Relaxed structures from a DFT study of C on S's site beside a vacancy of S across the layer in free-standing monolayer 2H-MoS2

They can include metastable forms and reference structures, such as a clean host or a free molecule. Learned potentials proposed many of the starting structures, and made any amorphous part.

A slab (CMo36S70, charge -1, net moment 1 μB), relaxed in r2SCAN+rVV10:
107
Lattice="19.0338 0 0 -9.5169 16.4837 0 0 0 19" pbc="T T F"
S 3.159 1.819 7.925
S 6.348 1.824 7.935
S 9.517 1.825 7.94
S 12.685 1.825 7.936
S 15.875 1.825 7.93
S -1.581 4.536 7.941
S 1.578 4.533 7.939
S 4.753 4.57 7.941
S 7.93 4.573 7.933
S 11.104 4.573 7.934
S 14.28 4.571 7.945
S -3.168 7.321 7.933
S -0.001 7.307 7.942
S 3.167 7.319 7.931
S 6.341 7.324 7.929
S 9.517 7.325 7.928
S 12.693 7.324 7.931
S -4.755 10.075 7.932
S -1.585 10.069 7.936
S 1.584 10.069 7.935
S 4.755 10.074 7.931
S 7.928 10.077 7.922
S 11.106 10.077 7.923
S -6.34 12.83 7.924
S -3.171 12.823 7.938
S 0 12.82 7.941
S 3.171 12.823 7.936
S 6.341 12.83 7.922
S 9.517 12.832 7.919
S -7.934 15.611 7.917
S -4.765 15.574 7.946
S -1.587 15.565 7.942
S 1.587 15.566 7.942
S 4.766 15.575 7.945
S 7.939 15.612 7.919
Mo 0.004 0.026 9.465
Mo 3.161 0.011 9.501
Mo 6.346 0 9.498
Mo 12.688 0 9.498
Mo 15.873 0.012 9.5
Mo 1.636 2.734 9.516
Mo 4.767 2.733 9.489
Mo 7.93 2.742 9.493
Mo 11.102 2.742 9.493
Mo 14.264 2.733 9.493
Mo 17.391 2.745 9.526
Mo -3.166 5.496 9.493
Mo 0 5.472 9.498
Mo 3.165 5.492 9.489
Mo 6.345 5.493 9.486
Mo 9.516 5.493 9.486
Mo 12.688 5.494 9.489
Mo -4.756 8.242 9.487
Mo -1.587 8.237 9.492
Mo 1.587 8.236 9.491
Mo 4.755 8.24 9.485
Mo 7.929 8.245 9.48
Mo 11.104 8.245 9.481
Mo -6.346 10.997 9.481
Mo -3.171 10.989 9.49
Mo 0 10.986 9.492
Mo 3.171 10.989 9.488
Mo 6.346 10.997 9.48
Mo 9.517 10.995 9.472
Mo -4.761 13.738 9.492
Mo -1.587 13.734 9.496
Mo 1.587 13.734 9.496
Mo 4.761 13.738 9.49
Mo -7.928 13.751 9.468
Mo 7.929 13.752 9.468
Mo 0 16.479 9.498
C -0.004 1.86 10.146
S 9.516 1.83 11.05
S 4.757 4.576 11.037
S 7.93 4.58 11.043
S 11.102 4.58 11.044
S 14.275 4.577 11.04
S -3.173 7.324 11.049
S 0.001 7.313 11.043
S 3.172 7.321 11.046
S 6.345 7.328 11.038
S 9.516 7.33 11.035
S 12.688 7.329 11.04
S -4.763 10.077 11.04
S -1.587 10.069 11.046
S 1.588 10.068 11.045
S 4.763 10.075 11.038
S 7.933 10.08 11.031
S 11.099 10.081 11.032
S -6.357 12.831 11.039
S -3.176 12.819 11.048
S 0 12.816 11.05
S 3.177 12.818 11.047
S 6.357 12.831 11.037
S 9.517 12.833 11.017
S -7.976 15.597 11.042
S 4.767 15.568 11.048
S 7.975 15.599 11.041
S 3.167 1.84 11.078
S 6.348 1.829 11.054
S 12.683 1.828 11.055
S 15.862 1.835 11.083
S -1.578 4.566 11.074
S 1.578 4.558 11.067
S -4.766 15.568 11.05
S -1.587 15.564 11.054
S 1.587 15.564 11.053

A slab (CMo36S70, charge -1, net moment 3 μB), relaxed in r2SCAN+rVV10:
107
Lattice="19.0338 0 0 -9.5169 16.4837 0 0 0 19" pbc="T T F"
S 3.126 1.827 7.95
S 6.336 1.825 7.934
S 9.516 1.829 7.929
S 12.696 1.832 7.929
S 15.907 1.84 7.942
S -1.575 4.578 7.912
S 7.918 4.573 7.93
S 11.098 4.575 7.925
S 14.28 4.578 7.933
S -3.172 7.335 7.92
S 0 7.326 7.938
S 3.163 7.32 7.934
S 6.333 7.318 7.931
S 9.509 7.322 7.924
S 12.687 7.325 7.921
S -4.755 10.075 7.92
S -1.581 10.078 7.924
S 1.589 10.075 7.929
S 4.756 10.073 7.93
S 7.925 10.072 7.926
S 11.101 10.072 7.922
S -6.336 12.816 7.921
S -3.165 12.822 7.924
S 0.007 12.824 7.928
S 3.179 12.825 7.931
S 6.35 12.827 7.931
S 9.519 12.825 7.936
S -7.926 15.578 7.915
S -4.758 15.567 7.938
S -1.582 15.568 7.929
S 1.594 15.57 7.931
S 4.77 15.574 7.944
S 7.964 15.604 7.947
S 1.56 4.538 7.951
S 4.734 4.564 7.951
Mo 12.693 0.004 9.49
Mo 15.867 0.003 9.503
Mo 4.757 2.725 9.501
Mo 7.928 2.741 9.486
Mo 11.104 2.745 9.483
Mo 14.276 2.746 9.489
Mo -1.62 2.828 9.53
Mo -3.178 5.516 9.482
Mo -0.02 5.5 9.498
Mo 3.153 5.502 9.501
Mo 6.334 5.488 9.489
Mo 9.511 5.49 9.48
Mo 12.685 5.495 9.479
Mo -4.759 8.246 9.476
Mo 1.586 8.248 9.49
Mo 4.752 8.241 9.487
Mo 7.924 8.238 9.481
Mo 11.1 8.24 9.476
Mo -1.589 8.251 9.483
Mo -6.341 10.986 9.476
Mo -3.167 10.991 9.478
Mo 0.003 10.993 9.483
Mo 3.173 10.993 9.485
Mo 6.343 10.991 9.484
Mo 9.515 10.985 9.48
Mo -7.914 13.72 9.484
Mo -4.75 13.728 9.483
Mo -1.58 13.736 9.483
Mo 1.592 13.739 9.485
Mo 4.765 13.737 9.491
Mo 7.931 13.738 9.491
Mo -9.461 16.414 9.536
Mo -6.348 16.463 9.499
Mo -3.166 16.479 9.49
Mo 0.004 16.481 9.485
Mo 1.627 2.767 9.56
C -0.061 1.798 10.045
S 6.351 1.823 11.049
S 9.519 1.83 11.039
S 12.69 1.836 11.045
S 4.747 4.572 11.044
S 7.926 4.575 11.039
S 11.099 4.578 11.035
S 14.271 4.587 11.034
S -3.178 7.341 11.039
S -0.007 7.338 11.043
S 3.168 7.334 11.05
S 6.339 7.323 11.039
S 9.513 7.324 11.032
S 12.686 7.328 11.031
S -4.756 10.074 11.032
S -1.585 10.08 11.037
S 1.586 10.08 11.042
S 4.758 10.075 11.04
S 7.929 10.07 11.036
S 11.104 10.069 11.031
S -6.333 12.807 11.04
S -3.165 12.817 11.037
S 0.005 12.822 11.039
S 3.176 12.823 11.043
S 6.349 12.819 11.047
S 9.523 12.812 11.036
S -4.749 15.554 11.044
S -1.579 15.563 11.042
S 1.59 15.569 11.042
S 4.76 15.569 11.047
S 3.173 1.802 11.08
S 15.87 1.831 11.071
S -1.597 4.609 11.085
S 1.56 4.59 11.078
S -7.907 15.542 11.088
S 7.934 15.577 11.073

A slab (CMo36S70, charge -1, net moment 1 μB), relaxed in HSE06:
107
Lattice="18.902 0 0 -9.451 16.3696 0 0 0 19" pbc="T T F"
S 3.141 1.808 7.932
S 6.304 1.811 7.942
S 9.451 1.812 7.947
S 12.598 1.812 7.943
S 15.761 1.81 7.936
S -1.571 4.505 7.949
S 1.57 4.505 7.946
S 4.721 4.539 7.949
S 7.875 4.542 7.94
S 11.027 4.542 7.941
S -3.146 7.269 7.941
S 0 7.257 7.95
S 3.146 7.269 7.94
S 6.297 7.273 7.937
S 9.451 7.274 7.936
S 12.605 7.273 7.938
S -4.723 10.005 7.939
S -1.574 9.999 7.943
S 1.573 9.999 7.943
S 4.723 10.005 7.939
S 7.873 10.007 7.93
S 11.029 10.007 7.93
S -6.297 12.742 7.931
S -3.15 12.734 7.944
S 0 12.731 7.947
S 3.15 12.734 7.944
S 6.297 12.742 7.931
S 9.451 12.742 7.927
S -7.88 15.503 7.925
S -1.576 15.458 7.949
S 1.576 15.458 7.949
S 7.882 15.502 7.926
S 14.181 4.539 7.952
S -4.733 15.467 7.953
S 4.733 15.467 7.954
Mo 0.001 0.032 9.466
Mo 3.138 0.011 9.499
Mo 6.302 0 9.497
Mo 12.6 0 9.497
Mo 15.764 0.01 9.5
Mo 1.627 2.718 9.521
Mo 4.736 2.714 9.49
Mo 7.876 2.724 9.491
Mo 11.025 2.724 9.492
Mo 14.166 2.714 9.493
Mo 17.273 2.721 9.526
Mo 0.001 5.435 9.498
Mo -3.145 5.456 9.494
Mo 3.145 5.455 9.491
Mo 6.302 5.456 9.486
Mo 9.451 5.455 9.485
Mo 12.6 5.456 9.488
Mo -4.723 8.184 9.486
Mo -1.576 8.18 9.491
Mo 1.576 8.18 9.49
Mo 4.723 8.184 9.485
Mo 7.875 8.188 9.479
Mo 11.027 8.188 9.48
Mo -6.303 10.921 9.48
Mo -3.15 10.913 9.489
Mo 0 10.91 9.491
Mo 3.149 10.913 9.488
Mo 6.303 10.921 9.479
Mo 9.451 10.918 9.472
Mo -4.728 13.643 9.49
Mo -1.576 13.639 9.495
Mo 1.576 13.639 9.495
Mo 4.728 13.642 9.49
Mo -7.875 13.657 9.468
Mo 7.875 13.657 9.468
Mo 0 16.365 9.496
C 0 1.851 10.166
S 6.305 1.816 11.045
S 9.45 1.817 11.04
S 12.595 1.815 11.046
S 4.726 4.545 11.029
S 7.876 4.548 11.034
S 11.025 4.548 11.035
S 14.176 4.545 11.032
S -3.151 7.273 11.04
S 0 7.263 11.034
S 3.151 7.272 11.038
S 6.302 7.278 11.03
S 9.451 7.28 11.026
S 12.6 7.278 11.031
S -4.73 10.007 11.03
S -1.576 9.999 11.037
S 1.576 9.999 11.036
S 4.73 10.006 11.029
S 7.879 10.01 11.023
S 11.023 10.011 11.023
S -6.314 12.742 11.029
S -3.155 12.73 11.038
S 0 12.727 11.04
S 3.155 12.73 11.038
S 6.314 12.742 11.029
S 9.451 12.744 11.009
S -7.923 15.49 11.032
S -4.733 15.46 11.04
S -1.576 15.456 11.044
S 1.575 15.456 11.044
S 4.733 15.46 11.04
S 7.923 15.49 11.032
S 3.151 1.826 11.072
S 15.749 1.823 11.075
S -1.566 4.536 11.065
S 1.568 4.533 11.062

A slab (CMo36S70, charge -2, net moment 2 μB), relaxed in r2SCAN+rVV10:
107
Lattice="19.0338 0 0 -9.5169 16.4837 0 0 0 19" pbc="T T F"
S 3.135 1.829 7.932
S 6.34 1.823 7.927
S 9.517 1.826 7.928
S 12.694 1.823 7.928
S 15.898 1.829 7.933
S -1.567 4.547 7.933
S 1.566 4.547 7.932
S 4.743 4.569 7.939
S 7.926 4.573 7.926
S 11.108 4.573 7.926
S 14.29 4.569 7.94
S -3.164 7.325 7.927
S 0 7.317 7.94
S 3.163 7.325 7.927
S 6.339 7.324 7.926
S 9.517 7.325 7.925
S 12.695 7.324 7.926
S -4.754 10.075 7.929
S -1.584 10.073 7.929
S 1.584 10.073 7.929
S 4.754 10.075 7.928
S 7.929 10.079 7.926
S 11.105 10.079 7.926
S -6.341 12.828 7.927
S -3.171 12.822 7.929
S 0 12.82 7.93
S 3.171 12.822 7.93
S 6.341 12.828 7.927
S 9.517 12.837 7.94
S -7.948 15.6 7.933
S -4.765 15.571 7.94
S -1.587 15.565 7.929
S 1.587 15.565 7.93
S 4.766 15.572 7.941
S 7.948 15.6 7.934
Mo 3.168 0.002 9.498
Mo 15.866 0.002 9.499
Mo 4.76 2.731 9.486
Mo 7.928 2.741 9.481
Mo 11.105 2.741 9.482
Mo 14.274 2.731 9.487
Mo 1.619 2.766 9.527
Mo 17.415 2.765 9.528
Mo -3.16 5.503 9.487
Mo 0 5.489 9.498
Mo 3.159 5.503 9.486
Mo 6.341 5.492 9.48
Mo 9.517 5.49 9.478
Mo 12.693 5.492 9.481
Mo -4.752 8.242 9.482
Mo -1.585 8.246 9.488
Mo 1.585 8.245 9.488
Mo 4.752 8.242 9.481
Mo 7.928 8.243 9.478
Mo 11.106 8.243 9.478
Mo -6.341 10.994 9.482
Mo -3.168 10.991 9.484
Mo 0 10.99 9.485
Mo 3.168 10.991 9.484
Mo 6.341 10.993 9.482
Mo 9.517 10.992 9.481
Mo -7.917 13.742 9.487
Mo -4.754 13.734 9.488
Mo -1.585 13.735 9.485
Mo 1.585 13.735 9.486
Mo 4.754 13.734 9.489
Mo 7.917 13.742 9.487
Mo 9.517 16.445 9.528
Mo -3.169 16.48 9.488
Mo 0 16.478 9.484
Mo 3.169 16.48 9.489
C 0 1.831 10.141
S 6.345 1.827 11.043
S 9.517 1.828 11.036
S 12.688 1.827 11.044
S 4.752 4.575 11.03
S 7.929 4.576 11.033
S 11.104 4.576 11.033
S 14.281 4.575 11.031
S -3.169 7.328 11.044
S 0 7.327 11.044
S 3.17 7.328 11.043
S 6.342 7.325 11.033
S 9.517 7.325 11.03
S 12.692 7.325 11.033
S -4.756 10.074 11.036
S -1.585 10.076 11.042
S 1.585 10.075 11.041
S 4.756 10.074 11.036
S 7.93 10.075 11.033
S 11.104 10.075 11.033
S -6.341 12.821 11.044
S -3.169 12.819 11.041
S 0 12.82 11.041
S 3.169 12.819 11.042
S 6.341 12.821 11.044
S 9.517 12.827 11.031
S -4.757 15.566 11.044
S -1.584 15.565 11.041
S 1.584 15.565 11.042
S 4.757 15.566 11.045
S 3.166 1.825 11.074
S 15.867 1.825 11.075
S -1.578 4.576 11.074
S 1.578 4.576 11.074
S -7.928 15.576 11.074
S 7.929 15.576 11.075

A slab (CMo36S70, charge -2), relaxed in r2SCAN+rVV10:
107
Lattice="19.0338 0 0 -9.5169 16.4837 0 0 0 19" pbc="T T F"
S 6.341 1.829 7.94
S 9.513 1.823 7.929
S 12.683 1.812 7.914
S 15.873 1.777 7.887
S -1.544 4.504 7.932
S 7.929 4.575 7.931
S 11.108 4.57 7.915
S 14.296 4.56 7.913
S -3.152 7.308 7.916
S 0.01 7.299 7.943
S 3.169 7.322 7.94
S 6.342 7.325 7.931
S 9.519 7.327 7.916
S 12.7 7.322 7.909
S -4.755 10.075 7.915
S -1.583 10.065 7.925
S 1.582 10.064 7.934
S 4.75 10.073 7.928
S 7.926 10.082 7.914
S 11.106 10.084 7.909
S -6.349 12.847 7.916
S -3.177 12.826 7.925
S -0.006 12.816 7.931
S 3.16 12.816 7.931
S 6.326 12.825 7.913
S 9.512 12.848 7.912
S -7.971 15.643 7.931
S -4.775 15.589 7.943
S -1.595 15.567 7.934
S 1.576 15.558 7.931
S 4.744 15.559 7.933
S 7.89 15.606 7.886
S 3.133 1.864 7.969
S 1.596 4.523 7.971
S 4.754 4.575 7.963
Mo 3.172 0.029 9.509
Mo 6.345 -0.001 9.496
Mo 18.949 0.027 9.457
Mo 4.777 2.742 9.513
Mo 7.937 2.743 9.488
Mo 11.108 2.739 9.474
Mo 14.272 2.722 9.459
Mo 17.423 2.662 9.462
Mo -3.148 5.468 9.467
Mo 0.024 5.477 9.508
Mo 3.177 5.51 9.513
Mo 6.354 5.499 9.494
Mo 9.527 5.494 9.473
Mo 12.701 5.487 9.462
Mo -4.748 8.234 9.465
Mo -1.581 8.232 9.481
Mo 1.586 8.24 9.496
Mo 4.758 8.248 9.488
Mo 11.111 8.246 9.462
Mo 7.936 8.25 9.472
Mo -6.346 11.003 9.465
Mo -3.172 10.988 9.474
Mo -0.005 10.984 9.485
Mo 3.166 10.988 9.486
Mo 6.341 10.997 9.474
Mo 9.516 11.003 9.461
Mo -4.763 13.745 9.481
Mo -1.591 13.733 9.485
Mo 1.577 13.73 9.489
Mo 4.746 13.731 9.484
Mo 7.909 13.747 9.457
Mo -7.941 13.772 9.465
Mo -0.003 16.477 9.487
Mo 3.161 16.474 9.485
Mo 6.33 16.475 9.489
Mo 1.659 2.784 9.622
C 0.031 1.852 10.176
S 9.527 1.829 11.038
S 12.694 1.826 11.033
S 15.877 1.839 11.041
S -1.561 4.518 11.041
S 7.948 4.582 11.038
S 11.118 4.578 11.022
S 14.29 4.562 11.008
S -3.167 7.299 11.025
S -0.004 7.318 11.048
S 6.356 7.339 11.037
S 9.529 7.333 11.021
S 12.698 7.321 11.015
S -4.763 10.071 11.019
S -1.594 10.065 11.033
S 1.58 10.074 11.045
S 4.762 10.082 11.037
S 7.938 10.087 11.022
S 11.104 10.084 11.014
S -6.365 12.839 11.024
S -3.182 12.816 11.034
S -0.009 12.814 11.042
S 3.164 12.816 11.044
S 6.344 12.828 11.032
S 9.511 12.842 11.007
S -7.972 15.621 11.039
S -4.765 15.567 11.049
S -1.587 15.561 11.045
S 1.579 15.561 11.044
S 4.746 15.56 11.047
S 7.949 15.58 11.038
S 3.206 1.82 11.114
S 6.364 1.829 11.058
S 1.592 4.609 11.112
S 4.776 4.588 11.058
S 3.18 7.342 11.058

A slab (CMo36S70, charge -2, net moment 2 μB), relaxed in HSE06:
107
Lattice="18.902 0 0 -9.451 16.3696 0 0 0 19" pbc="T T F"
S 3.118 1.818 7.939
S 6.296 1.813 7.935
S 9.451 1.814 7.936
S 12.606 1.812 7.934
S 15.784 1.818 7.939
S -1.559 4.519 7.939
S 1.559 4.519 7.939
S 4.712 4.539 7.948
S 7.872 4.543 7.934
S 11.03 4.543 7.934
S 14.19 4.539 7.948
S -3.143 7.275 7.935
S 0 7.268 7.945
S 3.143 7.275 7.934
S 6.295 7.274 7.934
S 9.451 7.275 7.934
S 12.607 7.274 7.934
S -4.722 10.006 7.936
S -1.573 10.004 7.935
S 1.573 10.004 7.935
S 4.722 10.006 7.936
S 7.874 10.009 7.934
S 11.028 10.009 7.934
S -6.297 12.738 7.934
S -3.149 12.733 7.935
S 0 12.732 7.935
S 3.149 12.733 7.935
S 6.297 12.738 7.934
S 9.451 12.748 7.948
S -7.891 15.488 7.939
S -4.731 15.463 7.945
S -1.576 15.458 7.935
S 1.576 15.458 7.935
S 4.731 15.463 7.945
S 7.892 15.488 7.939
Mo 3.147 0.001 9.495
Mo 15.755 0.002 9.495
Mo 1.608 2.747 9.529
Mo 4.728 2.713 9.487
Mo 7.874 2.723 9.481
Mo 11.028 2.723 9.481
Mo 14.174 2.713 9.487
Mo 17.295 2.747 9.529
Mo -3.139 5.466 9.487
Mo 0 5.453 9.495
Mo 3.139 5.466 9.487
Mo 6.298 5.455 9.481
Mo 9.451 5.453 9.479
Mo 12.604 5.455 9.481
Mo -4.72 8.186 9.481
Mo -1.575 8.189 9.486
Mo 1.575 8.189 9.486
Mo 4.72 8.186 9.481
Mo 7.873 8.186 9.479
Mo 11.029 8.186 9.479
Mo -6.297 10.917 9.481
Mo -3.146 10.915 9.482
Mo 0 10.915 9.483
Mo 3.146 10.915 9.482
Mo 6.297 10.917 9.481
Mo 9.451 10.916 9.481
Mo -7.862 13.646 9.487
Mo -4.721 13.639 9.486
Mo -1.574 13.64 9.483
Mo 1.574 13.64 9.483
Mo 4.721 13.639 9.486
Mo 7.862 13.646 9.487
Mo 9.451 16.332 9.529
Mo -3.146 16.367 9.486
Mo 0 16.365 9.482
Mo 3.146 16.367 9.486
C 0 1.818 10.159
S 6.303 1.814 11.035
S 9.451 1.816 11.027
S 12.599 1.814 11.035
S 4.72 4.544 11.022
S 7.874 4.545 11.025
S 11.028 4.545 11.025
S 14.182 4.544 11.022
S -3.147 7.279 11.035
S 0 7.277 11.033
S 3.147 7.279 11.035
S 6.298 7.275 11.025
S 9.451 7.275 11.022
S 12.604 7.275 11.025
S -4.723 10.005 11.027
S -1.574 10.007 11.031
S 1.574 10.007 11.031
S 4.723 10.005 11.027
S 7.875 10.006 11.025
S 11.027 10.006 11.025
S -6.296 12.732 11.035
S -3.147 12.731 11.031
S 0 12.732 11.03
S 3.147 12.731 11.031
S 6.296 12.732 11.035
S 9.451 12.738 11.022
S -4.724 15.459 11.033
S -1.573 15.457 11.031
S 1.573 15.457 11.031
S 4.724 15.459 11.033
S 3.149 1.811 11.066
S 15.754 1.811 11.066
S -1.567 4.549 11.066
S 1.567 4.549 11.066
S -7.87 15.465 11.066
S 7.87 15.466 11.066

A slab (CMo36S70, charge -2), relaxed in HSE06:
107
Lattice="18.902 0 0 -9.451 16.3696 0 0 0 19" pbc="T T F"
S 3.12 1.812 7.931
S 6.296 1.812 7.934
S 9.453 1.814 7.937
S 12.612 1.812 7.94
S 15.797 1.817 7.948
S -1.563 4.523 7.927
S 1.556 4.53 7.926
S 4.709 4.536 7.944
S 7.87 4.541 7.933
S 11.028 4.54 7.933
S 14.187 4.536 7.944
S -3.145 7.279 7.924
S -0.001 7.273 7.937
S 3.144 7.277 7.93
S 6.293 7.272 7.933
S 9.448 7.272 7.931
S 12.604 7.272 7.928
S -4.722 10.006 7.928
S -1.571 10.008 7.929
S 1.576 10.008 7.933
S 4.723 10.008 7.936
S 7.871 10.007 7.933
S 11.025 10.006 7.929
S -6.296 12.736 7.926
S -3.146 12.735 7.93
S 0.004 12.736 7.935
S 3.154 12.738 7.939
S 6.3 12.744 7.939
S 9.448 12.745 7.945
S -7.896 15.483 7.933
S -4.732 15.461 7.941
S -1.574 15.46 7.935
S 1.582 15.461 7.94
S 7.9 15.497 7.949
S 4.741 15.468 7.956
Mo 12.603 -0.001 9.493
Mo 15.762 0.002 9.51
Mo 4.722 2.711 9.482
Mo 7.873 2.722 9.481
Mo 11.03 2.723 9.483
Mo 14.182 2.716 9.49
Mo 1.604 2.751 9.497
Mo 17.308 2.755 9.528
Mo -3.143 5.47 9.476
Mo -0.01 5.454 9.482
Mo 3.135 5.466 9.479
Mo 6.294 5.452 9.479
Mo 9.449 5.452 9.477
Mo 12.602 5.454 9.477
Mo -4.721 8.186 9.473
Mo -1.576 8.192 9.477
Mo 1.574 8.191 9.48
Mo 4.719 8.186 9.48
Mo 7.871 8.184 9.477
Mo 11.027 8.184 9.473
Mo -6.297 10.915 9.474
Mo -3.146 10.916 9.475
Mo 0.001 10.916 9.48
Mo 3.148 10.917 9.483
Mo 6.298 10.918 9.482
Mo 9.45 10.912 9.478
Mo -7.861 13.64 9.48
Mo -4.721 13.637 9.48
Mo -1.573 13.641 9.481
Mo 1.576 13.642 9.486
Mo 4.725 13.642 9.493
Mo 7.867 13.648 9.491
Mo 9.461 16.337 9.541
Mo -6.313 16.36 9.488
Mo -3.148 16.366 9.483
Mo 0.002 16.365 9.484
C -0.007 1.812 10.167
S 6.297 1.812 11.032
S 9.451 1.817 11.028
S 12.605 1.819 11.038
S 4.712 4.541 11.018
S 7.871 4.544 11.024
S 11.027 4.546 11.024
S 14.183 4.549 11.019
S -3.149 7.282 11.026
S -0.003 7.276 11.023
S 3.143 7.278 11.03
S 6.296 7.273 11.024
S 9.451 7.274 11.019
S 12.604 7.276 11.019
S -4.723 10.004 11.019
S -1.575 10.007 11.025
S 1.573 10.006 11.028
S 4.723 10.004 11.027
S 7.875 10.003 11.024
S 11.028 10.003 11.02
S -6.295 12.728 11.028
S -3.148 12.73 11.026
S 0 12.732 11.029
S 3.148 12.731 11.035
S 6.301 12.732 11.038
S 9.455 12.732 11.021
S -4.728 15.456 11.027
S -1.575 15.457 11.03
S 1.574 15.459 11.035
S 4.727 15.46 11.044
S 3.134 1.804 11.055
S 15.764 1.817 11.073
S 1.557 4.545 11.052
S -1.576 4.552 11.054
S -7.873 15.453 11.06
S 7.879 15.464 11.076

A slab (CMo36S70, charge +2), relaxed in HSE06:
107
Lattice="18.902 0 0 -9.451 16.3696 0 0 0 19" pbc="T T F"
S 9.451 7.26 7.945
S -4.72 9.998 7.946
S 4.72 9.998 7.946
S 7.869 9.979 7.934
S 11.032 9.978 7.934
S -6.287 12.705 7.927
S 6.287 12.706 7.927
S 9.451 12.688 7.918
S -7.851 15.427 7.885
S 7.853 15.429 7.887
S 6.285 1.828 7.964
S 9.451 1.82 7.961
S 12.616 1.828 7.964
S 3.075 1.857 7.993
S 15.827 1.857 7.994
S 7.875 4.54 7.956
S 11.027 4.54 7.956
S -1.567 4.553 7.955
S 1.566 4.552 7.956
S 4.722 4.553 7.967
S 14.179 4.554 7.967
S -3.153 7.283 7.961
S 0 7.268 7.976
S 3.152 7.283 7.961
S 6.299 7.266 7.95
S 12.602 7.266 7.95
S -1.573 10.007 7.958
S 1.574 10.007 7.958
S -3.151 12.738 7.952
S 0 12.741 7.959
S 3.151 12.738 7.952
S -4.741 15.474 7.96
S -1.582 15.471 7.963
S 1.583 15.471 7.963
S 4.741 15.474 7.961
Mo 9.454 16.242 9.401
Mo 6.285 0.01 9.51
Mo 9.451 0.005 9.511
Mo 12.617 0.01 9.51
Mo 15.792 -0.002 9.501
Mo 4.708 2.732 9.517
Mo 7.872 2.729 9.511
Mo 11.03 2.729 9.511
Mo 14.193 2.733 9.517
Mo 0 5.437 9.53
Mo -3.161 5.474 9.52
Mo 3.159 5.474 9.52
Mo 6.302 5.455 9.508
Mo 9.451 5.451 9.503
Mo 12.599 5.455 9.508
Mo -1.579 8.192 9.513
Mo 1.579 8.192 9.513
Mo 4.731 8.187 9.502
Mo 7.877 8.173 9.494
Mo 11.025 8.173 9.494
Mo 14.171 8.187 9.502
Mo -3.154 10.917 9.501
Mo 0 10.92 9.507
Mo 3.154 10.917 9.501
Mo 6.302 10.902 9.487
Mo 9.451 10.886 9.476
Mo 12.6 10.901 9.487
Mo -4.74 13.639 9.494
Mo -1.58 13.649 9.506
Mo 1.581 13.649 9.506
Mo 4.741 13.64 9.494
Mo 7.873 13.608 9.46
Mo 11.03 13.607 9.459
Mo -6.342 16.367 9.5
Mo -1.546 2.852 9.561
Mo 1.545 2.85 9.562
C -0.002 1.703 9.875
S 9.451 7.27 11.048
S -4.733 10.008 11.048
S 4.733 10.008 11.048
S 7.879 9.992 11.036
S 11.023 9.992 11.037
S -6.315 12.719 11.036
S -3.163 12.738 11.049
S 3.163 12.738 11.049
S 6.316 12.719 11.036
S 9.451 12.703 11.011
S -7.93 15.435 11.031
S 7.931 15.437 11.03
S -4.755 15.459 11.043
S 4.755 15.46 11.044
S 3.098 1.835 11.052
S 6.293 1.825 11.062
S 9.451 1.82 11.06
S 12.609 1.826 11.062
S 15.803 1.835 11.053
S 7.879 4.546 11.058
S 11.022 4.546 11.058
S -1.589 4.573 11.115
S 1.588 4.573 11.115
S 4.735 4.556 11.063
S 14.166 4.557 11.063
S -3.163 7.298 11.061
S 0 7.284 11.063
S 3.162 7.299 11.061
S 6.308 7.277 11.052
S 12.594 7.277 11.052
S -1.579 10.016 11.056
S 1.579 10.016 11.056
S 0 12.741 11.054
S -1.584 15.466 11.056
S 1.584 15.467 11.056

A slab (CMo36S70, charge +1, net moment 1 μB), relaxed in HSE06:
107
Lattice="18.902 0 0 -9.451 16.3696 0 0 0 19" pbc="T T F"
S -1.565 4.547 7.947
S 1.566 4.548 7.947
S 7.872 9.993 7.946
S 11.031 9.993 7.946
S -6.293 12.721 7.945
S 6.293 12.721 7.944
S 9.451 12.71 7.939
S -7.869 15.457 7.923
S 7.869 15.457 7.923
S 3.108 1.831 7.965
S 6.296 1.821 7.96
S 9.451 1.818 7.963
S 12.606 1.821 7.96
S 15.794 1.831 7.965
S 7.876 4.543 7.955
S 11.026 4.543 7.955
S 4.725 4.552 7.958
S 14.177 4.552 7.959
S -3.15 7.284 7.956
S 0 7.267 7.971
S 3.15 7.284 7.956
S 6.299 7.273 7.952
S 9.451 7.269 7.951
S 12.603 7.273 7.952
S -4.721 10.004 7.956
S -1.573 10.006 7.965
S 1.573 10.006 7.964
S 4.721 10.004 7.955
S -3.151 12.737 7.963
S 0 12.738 7.968
S 3.151 12.737 7.963
S -4.74 15.471 7.969
S -1.58 15.466 7.968
S 1.58 15.466 7.968
S 4.74 15.471 7.969
Mo 3.119 0.005 9.512
Mo 6.291 0.009 9.513
Mo 9.451 0.004 9.514
Mo 12.611 0.008 9.513
Mo 15.783 0.004 9.512
Mo 4.718 2.727 9.504
Mo 7.873 2.729 9.508
Mo 11.029 2.729 9.508
Mo 14.185 2.727 9.504
Mo -1.576 2.785 9.517
Mo 1.577 2.786 9.516
Mo 0 5.435 9.517
Mo -3.152 5.469 9.503
Mo 3.152 5.47 9.503
Mo 6.303 5.457 9.503
Mo 9.451 5.454 9.503
Mo 12.6 5.457 9.503
Mo -4.727 8.186 9.504
Mo -1.578 8.185 9.512
Mo 1.578 8.185 9.512
Mo 4.727 8.186 9.504
Mo 7.876 8.18 9.498
Mo 11.026 8.18 9.498
Mo -3.152 10.916 9.509
Mo 0 10.916 9.514
Mo 3.152 10.916 9.509
Mo 6.302 10.909 9.499
Mo 9.451 10.9 9.49
Mo 12.6 10.909 9.499
Mo -4.737 13.642 9.506
Mo -1.579 13.647 9.514
Mo 1.579 13.647 9.514
Mo 4.737 13.642 9.506
Mo 7.875 13.627 9.482
Mo 11.027 13.627 9.482
Mo 9.451 16.302 9.461
C 0.001 1.754 10.029
S 4.727 4.553 11.048
S 14.175 4.553 11.048
S 9.451 7.273 11.048
S 7.878 9.998 11.045
S 11.024 9.998 11.045
S -6.313 12.727 11.049
S 6.313 12.727 11.049
S 9.451 12.717 11.029
S 3.111 1.842 11.057
S 6.294 1.828 11.059
S 9.451 1.823 11.058
S 12.608 1.827 11.059
S 15.791 1.842 11.057
S -1.586 4.533 11.077
S 1.587 4.533 11.077
S 7.877 4.549 11.054
S 11.026 4.549 11.054
S -3.157 7.282 11.058
S 0 7.269 11.057
S 3.157 7.282 11.058
S 6.304 7.275 11.051
S 12.598 7.275 11.051
S -4.731 10.005 11.053
S -1.578 10.006 11.06
S 1.578 10.006 11.06
S 4.731 10.005 11.053
S -3.159 12.736 11.058
S 0 12.737 11.061
S 3.159 12.736 11.058
S -7.922 15.455 11.055
S -4.746 15.464 11.053
S -1.581 15.467 11.061
S 1.581 15.467 11.061
S 4.746 15.464 11.053
S 7.921 15.454 11.055
